Relaxed structures: I41md NbP(103) on R-3c ScBO3(10-14)

3 cells of NbP(103) on 2 of ScBO3(10-14), with [33-1] along [3-2-1-1]; the film is strained by −1.2% and −4.7% in the plane and +2.5% along its normal. The learned potential PET-MAD placed the film on the substrate, for up to three pairs of terminations. DFT then relaxed up to 6 Å on each side of the interface, with the rest of the substrate held and the rest of the film rigid, and the same atoms of each slab alone.

The interface (28 B, 30 Nb, 84 O, 30 P and 28 Sc atoms), relaxed in r2SCAN+rVV10:
200
Lattice="4.7643 7.4911 0 -4.7643 7.4911 0 0 0 44.8" pbc="T T F"
O -3.191 5.293 6.745
O 1.574 5.293 6.745
O -1.577 9.036 6.747
O 3.188 9.036 6.747
O 1.028 2.392 7.387
B -2.423 6.149 7.449
O -1.031 6.137 7.386
B 2.342 6.149 7.449
O 3.733 6.137 7.386
B -2.344 9.894 7.449
O 1.028 9.883 7.387
B 2.42 9.894 7.449
Sc -0.084 0.556 7.592
Sc 0.082 4.303 7.59
Sc -0.084 8.047 7.592
Sc 0.082 11.794 7.59
O -1.724 3.332 8.302
O -3.044 7.076 8.304
O 1.72 7.076 8.304
O -1.724 10.823 8.302
O 0.682 4.567 9.522
O -0.684 8.312 9.522
O 4.08 8.312 9.522
O 0.682 12.058 9.522
B 0.011 1.711 10.318
O -1.385 5.46 10.294
B -0.014 5.457 10.318
O 3.379 5.46 10.294
Sc -2.411 7.315 10.282
Sc 2.353 7.315 10.282
O -3.382 9.205 10.295
B 0.011 9.202 10.318
O 1.382 9.206 10.295
Sc -2.356 11.06 10.281
Sc 2.408 11.06 10.281
B -0.014 12.948 10.318
O -0.684 2.585 11.114
O 0.68 6.331 11.113
O -0.684 10.076 11.114
O 0.68 13.822 11.113
O 1.692 3.858 12.283
O -1.692 7.603 12.283
O 3.072 7.603 12.283
O 1.693 11.349 12.283
Sc 0 2.862 13.094
B -2.382 4.735 13.094
O -1.003 4.735 13.094
B 2.382 4.735 13.094
Sc 0 6.608 13.094
O -3.761 8.481 13.094
B -2.382 8.481 13.094
O 1.003 8.481 13.094
B 2.382 8.481 13.094
Sc 0 10.353 13.094
O -1.003 12.226 13.094
Sc 0 14.099 13.094
O -3.072 5.612 13.905
O 1.692 5.612 13.905
O -1.692 9.358 13.905
O 3.072 9.358 13.905
O 0.69 3.142 15.083
O -0.69 6.888 15.083
O 4.075 6.888 15.083
O 0.69 10.633 15.083
B 0 0.274 15.894
O -1.379 4.019 15.894
B 0 4.019 15.894
Sc -2.382 5.892 15.894
Sc 2.382 5.892 15.894
O -3.385 7.765 15.894
B 0 7.765 15.894
O 1.379 7.765 15.894
Sc -2.382 9.638 15.894
Sc 2.382 9.638 15.894
O -1.379 11.511 15.894
B 0 11.511 15.894
O -0.69 1.151 16.705
O 0.69 4.897 16.705
O -0.69 8.642 16.705
O 0.69 12.388 16.705
O -1.692 6.172 17.884
O 3.072 6.172 17.884
O -3.072 9.918 17.884
O 1.693 9.918 17.884
Sc 0 1.431 18.695
O -1.003 3.304 18.695
Sc 0 5.177 18.695
O -3.761 7.049 18.695
B -2.382 7.049 18.695
O 1.003 7.05 18.695
B 2.382 7.05 18.695
Sc 0 8.922 18.695
B -2.382 10.795 18.695
O -1.003 10.795 18.695
B 2.382 10.795 18.695
Sc 0 12.668 18.695
O 1.692 4.181 19.506
O -1.692 7.927 19.506
O 3.072 7.927 19.506
O 1.692 11.672 19.506
O 0.697 1.708 20.691
O -0.687 5.472 20.676
O 0.697 9.189 20.707
O -0.698 12.969 20.671
O -3.369 6.319 21.448
O -1.381 2.558 21.494
B -0.003 2.577 21.501
Sc -2.381 4.44 21.482
Sc 2.392 4.444 21.475
B 0.003 6.319 21.511
O 1.378 6.311 21.537
Sc -2.37 8.183 21.485
Sc 2.39 8.179 21.508
O -1.385 10.059 21.475
B -0.007 10.078 21.498
B 0.022 13.821 21.476
O 0.689 3.46 22.305
O -0.67 7.195 22.341
O 4.126 7.21 22.313
O 0.66 10.988 22.286
O -1.54 4.723 23.367
O 2.996 4.769 23.404
O -2.96 8.373 23.503
O 1.841 8.354 23.557
B -2.292 9.383 24.203
O -0.91 9.389 24.203
O 1.172 13.126 24.211
O -0.916 1.926 24.318
Sc 0.12 3.753 24.301
B -2.235 5.492 24.265
Sc -4.684 7.494 24.256
Sc 0.058 7.529 24.287
B 2.448 9.402 24.277
Sc 0.04 11.331 24.304
B 2.57 5.487 24.488
O 1.773 2.849 24.831
O 1.234 5.713 24.797
O 1.689 10.372 24.816
O -1.477 6.133 25.222
O 3.619 5.926 25.281
P -3.688 7.958 26.799
P -0.385 8.034 26.895
P 2.642 8.074 26.858
Nb -2.014 6.228 27.349
Nb 1.143 6.196 27.393
P -0.469 11.236 27.381
Nb -0.557 13.723 27.399
P 1.08 3.75 27.459
P -2.056 3.777 27.461
Nb -0.489 1.967 28.128
Nb -2.071 9.454 28.08
Nb 1.128 9.509 28.172
P -3.65 5.94 29.286
P 2.688 5.949 29.341
P -0.469 5.953 29.311
Nb -0.478 11.625 29.925
Nb -2.06 4.141 29.966
Nb 1.103 4.125 29.955
P -3.642 9.127 30.024
P -0.503 9.138 30.039
P 2.713 9.139 30.062
Nb -2.069 7.309 30.666
Nb 1.105 7.326 30.679
Nb 4.294 7.313 30.675
P -0.475 3.765 31.903
P -2.062 11.261 31.891
P 1.105 11.259 31.893
Nb 1.11 1.963 32.559
P -3.653 6.953 32.596
P -0.477 6.954 32.596
P 2.699 6.953 32.596
Nb -0.478 9.454 32.559
Nb 2.699 9.454 32.559
Nb -2.066 5.154 33.244
Nb 1.11 5.154 33.244
Nb -0.478 12.646 33.244
P -0.479 1.609 34.49
P -2.067 9.1 34.49
P 1.109 9.1 34.49
P -0.478 4.721 35.144
P 2.698 4.721 35.144
Nb -3.653 7.261 35.099
Nb -0.477 7.261 35.099
Nb 2.699 7.261 35.099
P 1.11 12.212 35.144
Nb 1.11 2.923 35.943
Nb -0.478 10.414 35.943
Nb 2.699 10.414 35.943
P -2.065 6.894 37.02
P 1.111 6.894 37.02
P 4.288 6.894 37.02
Nb -0.477 5.127 37.528
Nb 2.699 5.127 37.528
Nb 1.111 12.618 37.528
P -0.474 2.784 38.077
Nb -3.651 8.371 38.093
Nb -0.475 8.371 38.093
Nb 2.702 8.371 38.093
P -2.062 10.276 38.077
P 1.114 10.276 38.077

The strained slab of I41md NbP(103) alone (30 Nb and 30 P atoms), relaxed in r2SCAN+rVV10:
60
Lattice="4.7643 7.4911 0 -4.7643 7.4911 0 0 0 25.6" pbc="T T F"
P -3.643 7.925 7.118
P -0.467 7.925 7.119
P 2.709 7.926 7.118
P -2.055 3.793 7.753
P 1.121 3.793 7.753
P -0.467 11.284 7.753
Nb -2.055 6.246 7.934
Nb 1.121 6.246 7.934
Nb -0.467 13.737 7.934
Nb -0.467 1.962 8.4
Nb -2.055 9.453 8.4
Nb 1.121 9.453 8.4
P -3.643 5.89 9.784
P -0.467 5.89 9.784
P 2.709 5.89 9.784
Nb -2.055 4.07 10.313
Nb 1.121 4.07 10.313
P -3.643 9.088 10.342
P -0.467 9.088 10.342
P 2.709 9.088 10.342
Nb -0.467 11.561 10.313
Nb -2.055 7.284 11.047
Nb 1.121 7.284 11.047
Nb 4.297 7.284 11.047
P -0.467 3.698 12.254
P -2.055 11.189 12.254
P 1.121 11.189 12.254
Nb 1.121 1.9 12.912
P -3.643 6.891 12.95
P -0.467 6.891 12.95
P 2.709 6.891 12.95
Nb -0.467 9.391 12.912
Nb 2.709 9.391 12.912
Nb -2.055 5.092 13.598
Nb 1.121 5.092 13.598
Nb -0.467 12.583 13.598
P -0.468 1.546 14.844
P -2.056 9.038 14.844
P 1.12 9.038 14.844
P -0.468 4.659 15.498
P 2.708 4.659 15.498
Nb -3.643 7.199 15.453
Nb -0.467 7.199 15.453
Nb 2.709 7.199 15.453
P 1.12 12.15 15.498
Nb 1.121 2.86 16.297
Nb -0.467 10.351 16.297
Nb 2.709 10.351 16.297
P -2.054 6.831 17.374
P 1.122 6.831 17.374
P 4.298 6.831 17.374
Nb -0.467 5.064 17.882
Nb 2.709 5.064 17.882
Nb 1.121 12.556 17.882
P -0.463 2.722 18.431
Nb -3.64 8.308 18.447
Nb -0.464 8.308 18.447
Nb 2.712 8.308 18.447
P -2.051 10.213 18.431
P 1.125 10.213 18.431
